Relaxed surfaces of IrEr2Na3S6 (C2/m)

Miller indices refer to the conventional cell with roughly a = 6.5 Å, b = 11.3 Å, c = 7.0 Å, beta = 108.3°. A slab's termination, or an adsorbate's site, needn't be the most stable one. Unless it was free, the lattice is the bulk crystal's, which may come from another functional.

A (131) slab (8 Er, 4 Ir, 12 Na and 24 S atoms), relaxed in r2SCAN:
48
Lattice="8.8093 0 0 -3.9851 10.2312 0 0 0 24.0196" pbc="T T F"
S 8.753 0.023 7.646
Na 7.667 2.651 7.801
S 3.245 6.594 7.837
S 1.773 3.547 7.877
Na 0.491 6.043 7.892
Na 2.067 9.413 7.88
S 4.853 2.041 7.962
S 6.339 5.174 7.957
Er 2.381 0.987 8.096
Er 5.592 7.765 8.081
S -0.651 8.661 8.132
Ir 4.025 4.352 8.214
Na 8.419 0.169 10.549
S 3.915 4.409 10.516
Er 4.876 1.877 10.627
Na 1.222 3.626 10.598
Er 6.48 5.263 10.626
Na 2.829 7.007 10.564
Ir -0.77 8.715 10.622
S 2.387 0.794 10.665
S 0.09 6.416 10.695
S 5.725 7.883 10.656
S 1.557 9.502 10.686
S 7.383 2.761 10.928
S -0.889 8.768 13.092
S 4.937 2.026 13.334
S 6.404 5.113 13.325
S 8.092 0.504 13.355
Ir 7.264 2.814 13.398
S 0.769 3.646 13.363
Er 0.014 6.266 13.394
Na 5.272 7.903 13.421
Er 1.618 9.652 13.393
Na 2.061 1.128 13.471
Na 3.665 4.522 13.456
S 2.579 7.12 13.504
Ir 2.469 7.177 15.805
Er 8.099 0.311 15.924
S 7.145 2.868 15.887
Er 0.902 3.764 15.939
Na 4.427 2.116 16.14
Na 6.003 5.486 16.128
S 0.155 6.354 16.062
S 4.721 7.981 16.143
S 1.641 9.488 16.058
S 3.249 4.935 16.183
Na -1.173 8.878 16.219
S 1.726 1.275 16.374

A (10-1) slab (8 Er, 4 Ir, 12 Na and 24 S atoms), relaxed in r2SCAN:
48
Lattice="7.96 0 0 0 11.3037 0 0 0 24.0513" pbc="T T F"
S 4.359 0 7.605
Na 2.252 5.652 7.811
Na 2.24 1.904 7.888
S 4.491 3.96 7.893
S 4.491 7.344 7.893
Na 2.24 9.4 7.888
S 7.916 3.92 7.974
S 7.916 7.383 7.974
S 0.124 0 8.135
Er 6.137 1.902 8.088
Er 6.137 9.402 8.088
Ir 6.175 5.652 8.229
Na 3.964 0 10.5
S 6.052 5.652 10.531
Ir 7.952 0 10.625
Er 0.036 3.784 10.645
Na 3.959 3.75 10.616
Er 0.036 7.52 10.645
Na 3.959 7.554 10.616
S 1.754 1.711 10.694
S 6.207 1.731 10.665
S 1.754 9.592 10.694
S 6.207 9.573 10.665
S 1.915 5.652 10.966
S 7.827 0 13.085
Er 1.746 1.868 13.406
Na 5.783 1.902 13.435
S 0.028 3.941 13.357
S 3.535 3.921 13.386
Ir 1.79 5.652 13.426
S 0.028 7.363 13.357
S 3.535 7.382 13.386
Er 1.746 9.436 13.406
Na 5.783 9.402 13.435
S 3.69 0 13.52
Na 5.778 5.652 13.552
Ir 3.567 0 15.823
S 1.658 5.652 15.917
Er 3.605 3.75 15.964
Er 3.605 7.554 15.964
S 1.826 1.732 16.077
S 1.826 9.572 16.077
Na 7.49 0 16.24
S 5.251 1.692 16.158
Na 7.502 3.748 16.163
Na 7.502 7.556 16.163
S 5.251 9.612 16.158
S 5.383 5.652 16.447

A (001) slab (8 Er, 4 Ir, 12 Na and 24 S atoms), relaxed in r2SCAN:
48
Lattice="6.5277 0 0 0.0089 11.3115 0 0 0 28.6216" pbc="T T F"
Na 5.54 5.416 8.018
Na 2.221 0.045 8.082
Na 5.5 9.524 8.101
S 0.044 0.165 9.53
S 0.126 3.58 9.52
S 3.388 5.862 9.509
S 6.347 7.521 9.521
S 3.308 9.308 9.502
S 3.072 1.947 9.576
Er 4.405 3.792 10.95
Er 1.165 5.613 10.929
Ir 4.356 7.574 10.941
Er 4.324 0.057 11.025
Ir 1.081 1.884 10.978
Er 1.076 9.412 11.021
S 2.097 3.595 12.405
S 5.379 5.867 12.378
S 2.37 7.539 12.418
S 5.344 9.302 12.425
S 2.059 0.152 12.451
S 5.61 1.911 12.464
Na 6.503 0.019 14.337
Na 3.272 1.886 14.317
Na 0.014 3.8 14.304
Na 3.31 5.667 14.285
Na 0.031 7.558 14.295
Na 3.264 9.439 14.327
S 1.189 2.091 16.217
S 4.203 3.775 16.157
S 1.227 5.534 16.17
S 4.479 7.695 16.197
S 0.925 9.458 16.204
S 4.443 11.131 16.243
Ir 2.205 3.802 17.644
Er 5.489 5.628 17.597
Er 2.219 7.586 17.601
Er 2.121 0.073 17.692
Er 5.409 1.894 17.672
Ir 5.466 9.424 17.68
S 0.214 3.739 19.045
S 3.159 2.106 19.101
S 3.242 5.521 19.092
S 6.514 7.689 19.119
S 3.476 9.477 19.1
S 6.434 11.135 19.113
Na 1.065 5.641 20.539
Na 4.322 7.473 20.52
Na 4.274 0.27 20.603
